Relaxed structures: P-3m1 PtS2(0001) on P3121 GaAsO4(0001)

7 cells of PtS2(0001) on 4 of GaAsO4(0001), with [1-540] along [11-20]; the film is strained by +4.7% and +4.7% in the plane and −7.7% along its normal. The learned potential PET-MAD placed the film on the substrate, for up to three pairs of terminations. DFT then relaxed up to 6 Å on each side of the interface, with the rest of the substrate held and the rest of the film rigid, and the same atoms of each slab alone.

The interface (20 As, 20 Ga, 80 O, 35 Pt and 70 S atoms), relaxed in r2SCAN+rVV10:
225
Lattice="9.8516 0 0 -4.9258 8.5318 0 0 0 56" pbc="T T F"
O 6.333 0.177 7.176
O -1.092 4.409 7.197
O 3.401 0.29 7.277
O 5.836 4.568 7.268
Ga 4.884 1.26 7.642
Ga -2.513 5.527 7.686
O -3.388 7.112 7.824
O 3.99 2.813 7.851
As 4.757 4.162 8.526
As -2.621 8.44 8.511
O 7.692 2.402 8.703
O 0.313 6.69 8.706
As 1.414 7.931 8.743
As -1.06 3.639 8.754
O 1.197 1.102 8.914
O 3.653 5.365 8.905
O 5.53 0.827 9.433
O -1.85 5.084 9.461
O 0.428 3.595 9.558
O 2.881 7.892 9.572
O 5.507 3.789 9.974
O -1.879 8.075 9.969
Ga 1.314 2.188 10.422
Ga 6.362 2.224 10.429
Ga -1.047 6.506 10.43
Ga 3.776 6.475 10.403
O 3.01 2.49 11.059
O 5.469 6.767 11.067
O 7.967 2.643 11.186
O 0.563 6.897 11.184
O 2.954 5.91 11.948
O 0.49 1.626 11.965
O 5.454 1.761 12.033
O -1.933 6.029 12.031
As -1.092 1.891 12.448
As 3.834 1.891 12.448
As -3.555 6.157 12.448
As 1.371 6.157 12.448
O 3.218 0.372 12.862
O 8.143 0.372 12.862
O 0.755 4.638 12.862
O 5.681 4.638 12.862
O -1.329 2.879 13.806
O 3.597 2.879 13.806
O -3.792 7.145 13.806
O 1.134 7.145 13.806
Ga 2.199 0 14.352
Ga 7.125 0 14.352
Ga -0.264 4.266 14.352
Ga 4.662 4.266 14.352
O 1.134 1.387 14.899
O 6.06 1.387 14.899
O -1.329 5.652 14.899
O 3.597 5.652 14.899
O 0.755 3.894 15.843
O 5.681 3.894 15.843
O -1.708 8.16 15.843
O 3.218 8.16 15.843
As 1.371 2.375 16.256
As 6.297 2.375 16.256
As -1.092 6.641 16.256
As 3.834 6.641 16.256
O 2.995 2.601 16.669
O 7.921 2.601 16.669
O 0.532 6.867 16.669
O 5.458 6.867 16.669
O 0.634 1.676 17.613
O 5.559 1.676 17.613
O -1.829 5.941 17.613
O 3.097 5.941 17.613
Ga -1.099 1.904 18.16
Ga 3.826 1.904 18.16
Ga -3.562 6.17 18.16
Ga 1.363 6.17 18.16
O 3.158 0.289 18.707
O 8.084 0.289 18.707
O 0.695 4.555 18.707
O 5.621 4.555 18.707
O -1.287 2.972 19.65
O 3.639 2.972 19.65
O -3.75 7.238 19.65
O 1.176 7.238 19.65
As 2.184 0 20.064
As 7.11 0 20.064
As -0.279 4.266 20.064
As 4.647 4.266 20.064
O 1.218 1.314 20.444
O -1.201 5.61 20.436
O 6.099 1.251 20.545
O 3.699 5.5 20.739
O 5.743 3.948 21.33
O 0.639 3.854 21.434
O 3.191 8.133 21.362
O -1.767 8.242 21.36
Ga 6.389 2.391 21.942
Ga -0.908 6.745 21.892
Ga 1.333 2.26 22.014
O 0.816 6.497 22.425
Ga 3.589 6.593 22.388
O 8.095 2.487 22.704
O 3.021 2.383 22.766
O -1.831 5.633 23.108
O 5.373 6.476 23.056
O 0.541 1.176 23.265
O 5.56 1.945 23.513
O -0.88 8.231 23.486
As 3.989 1.399 23.727
As 8.791 1.174 23.79
O 2.762 5.566 23.772
As 1.098 5.787 23.947
O 3.241 8.196 23.922
As -3.253 5.975 24.043
Ga -1.476 3.831 24.198
O 0.342 4.281 24.215
O 6.653 4.423 24.754
O -1.243 2.192 25.141
O -2.794 7.1 25.219
O 0.536 6.738 25.251
Ga -1.044 7.794 25.33
O 3.66 1.213 25.389
S 7.49 0.409 27.598
S 1.152 1.632 27.589
S 4.696 2.878 27.604
S -1.647 4.08 27.613
S 1.871 5.272 27.613
S 5.351 6.504 27.621
S -0.958 7.725 27.704
Pt -0.951 2.036 28.745
Pt 5.398 0.843 28.757
Pt 2.571 3.256 28.755
Pt 6.079 4.481 28.767
Pt -0.24 5.671 28.766
Pt 3.263 6.91 28.767
Pt -3.093 8.141 28.759
S 9.601 0.014 29.877
S 3.263 1.241 29.896
S 6.786 2.44 29.877
S 0.455 3.661 29.878
S 3.974 4.875 29.893
S -2.367 6.099 29.91
S 1.167 7.322 29.905
S 7.498 0.414 32.326
S 1.165 1.632 32.326
S 4.683 2.851 32.326
S -1.65 4.07 32.326
S 1.868 5.289 32.326
S 5.387 6.508 32.326
S -0.946 7.726 32.326
Pt 5.386 0.823 33.461
Pt -0.947 2.042 33.461
Pt 2.571 3.26 33.461
Pt 6.089 4.479 33.461
Pt -0.244 5.698 33.461
Pt 3.275 6.917 33.461
Pt -3.058 8.136 33.461
S 9.608 0.009 34.593
S 3.275 1.228 34.593
S 6.794 2.447 34.593
S 0.46 3.666 34.593
S 3.979 4.885 34.593
S -2.354 6.104 34.593
S 1.164 7.322 34.593
S 7.498 0.414 37.029
S 1.165 1.632 37.029
S 4.683 2.851 37.029
S -1.65 4.07 37.029
S 1.868 5.289 37.029
S 5.387 6.508 37.029
S -0.946 7.726 37.029
Pt 5.386 0.823 38.164
Pt -0.947 2.042 38.164
Pt 2.571 3.26 38.164
Pt 6.089 4.479 38.164
Pt -0.244 5.698 38.164
Pt 3.275 6.917 38.164
Pt -3.058 8.136 38.164
S 9.608 0.009 39.296
S 3.275 1.228 39.296
S 6.794 2.447 39.296
S 0.46 3.666 39.296
S 3.979 4.885 39.296
S -2.354 6.104 39.296
S 1.164 7.322 39.296
S 7.498 0.414 41.733
S 1.165 1.632 41.733
S 4.683 2.851 41.733
S -1.65 4.07 41.733
S 1.868 5.289 41.733
S 5.387 6.508 41.733
S -0.946 7.726 41.733
Pt 5.386 0.823 42.867
Pt -0.947 2.042 42.867
Pt 2.571 3.26 42.867
Pt 6.089 4.479 42.867
Pt -0.244 5.698 42.867
Pt 3.275 6.917 42.867
Pt -3.058 8.136 42.867
S 9.608 0.009 44
S 3.275 1.228 44
S 6.794 2.447 44
S 0.46 3.666 44
S 3.979 4.885 44
S -2.354 6.104 44
S 1.164 7.322 44
S 7.496 0.409 46.495
S 1.163 1.628 46.495
S 4.681 2.847 46.495
S -1.652 4.066 46.495
S 1.867 5.285 46.495
S 5.385 6.503 46.495
S -0.948 7.722 46.495
Pt 5.385 0.814 47.621
Pt -0.948 2.033 47.621
Pt 2.57 3.252 47.621
Pt 6.088 4.471 47.621
Pt -0.245 5.69 47.621
Pt 3.274 6.908 47.621
Pt -3.059 8.127 47.621
S 9.607 0.003 48.769
S 3.274 1.221 48.769
S 6.792 2.44 48.769
S 0.459 3.659 48.769
S 3.977 4.878 48.769
S -2.356 6.097 48.769
S 1.163 7.316 48.769

The strained slab of P-3m1 PtS2(0001) alone (35 Pt and 70 S atoms), relaxed in r2SCAN+rVV10:
105
Lattice="9.8516 0 0 -4.9258 8.5318 0 0 0 34.56" pbc="T T F"
S 7.49 0.415 6.673
S 1.158 1.633 6.674
S 4.676 2.853 6.674
S -1.658 4.072 6.675
S 1.862 5.29 6.675
S 5.379 6.509 6.674
S -0.954 7.727 6.674
Pt 5.38 0.821 7.819
Pt -0.954 2.039 7.819
Pt 2.565 3.258 7.821
Pt 6.083 4.477 7.819
Pt -0.25 5.696 7.821
Pt 3.269 6.915 7.82
Pt -3.065 8.133 7.82
S 9.602 0.008 8.949
S 3.269 1.227 8.949
S 6.787 2.446 8.948
S 0.454 3.664 8.949
S 3.972 4.884 8.949
S -2.361 6.102 8.949
S 1.158 7.322 8.949
S 7.486 0.421 11.444
S 1.153 1.64 11.444
S 4.672 2.859 11.444
S -1.662 4.078 11.444
S 1.857 5.297 11.444
S 5.375 6.515 11.444
S -0.958 7.734 11.444
Pt 5.374 0.83 12.578
Pt -0.959 2.049 12.578
Pt 2.559 3.268 12.578
Pt 6.078 4.487 12.578
Pt -0.255 5.706 12.578
Pt 3.263 6.925 12.578
Pt -3.07 8.143 12.578
S 9.597 0.017 13.71
S 3.264 1.236 13.71
S 6.782 2.455 13.71
S 0.449 3.674 13.71
S 3.967 4.892 13.71
S -2.366 6.111 13.71
S 1.153 7.33 13.71
S 7.486 0.421 16.147
S 1.153 1.64 16.147
S 4.672 2.859 16.147
S -1.662 4.078 16.147
S 1.857 5.297 16.147
S 5.375 6.515 16.147
S -0.958 7.734 16.147
Pt 5.374 0.83 17.282
Pt -0.959 2.049 17.282
Pt 2.559 3.268 17.282
Pt 6.078 4.487 17.282
Pt -0.255 5.706 17.282
Pt 3.263 6.925 17.282
Pt -3.07 8.143 17.282
S 9.597 0.017 18.414
S 3.264 1.236 18.414
S 6.782 2.455 18.414
S 0.449 3.674 18.414
S 3.967 4.892 18.414
S -2.366 6.111 18.414
S 1.153 7.33 18.414
S 7.486 0.421 20.85
S 1.153 1.64 20.85
S 4.672 2.859 20.85
S -1.662 4.078 20.85
S 1.857 5.297 20.85
S 5.375 6.515 20.85
S -0.958 7.734 20.85
Pt 5.374 0.83 21.985
Pt -0.959 2.049 21.985
Pt 2.559 3.268 21.985
Pt 6.078 4.487 21.985
Pt -0.255 5.706 21.985
Pt 3.263 6.925 21.985
Pt -3.07 8.143 21.985
S 9.597 0.017 23.117
S 3.264 1.236 23.117
S 6.782 2.455 23.117
S 0.449 3.674 23.117
S 3.967 4.892 23.117
S -2.366 6.111 23.117
S 1.153 7.33 23.117
S 7.485 0.417 25.613
S 1.151 1.636 25.613
S 4.67 2.855 25.613
S -1.663 4.074 25.613
S 1.855 5.292 25.613
S 5.374 6.511 25.613
S -0.96 7.73 25.613
Pt 5.373 0.822 26.739
Pt -0.96 2.041 26.739
Pt 2.558 3.26 26.739
Pt 6.077 4.479 26.739
Pt -0.256 5.697 26.739
Pt 3.262 6.916 26.739
Pt -3.071 8.135 26.739
S 9.595 0.01 27.887
S 3.262 1.229 27.887
S 6.78 2.448 27.887
S 0.447 3.667 27.887
S 3.966 4.886 27.887
S -2.368 6.104 27.887
S 1.151 7.323 27.887
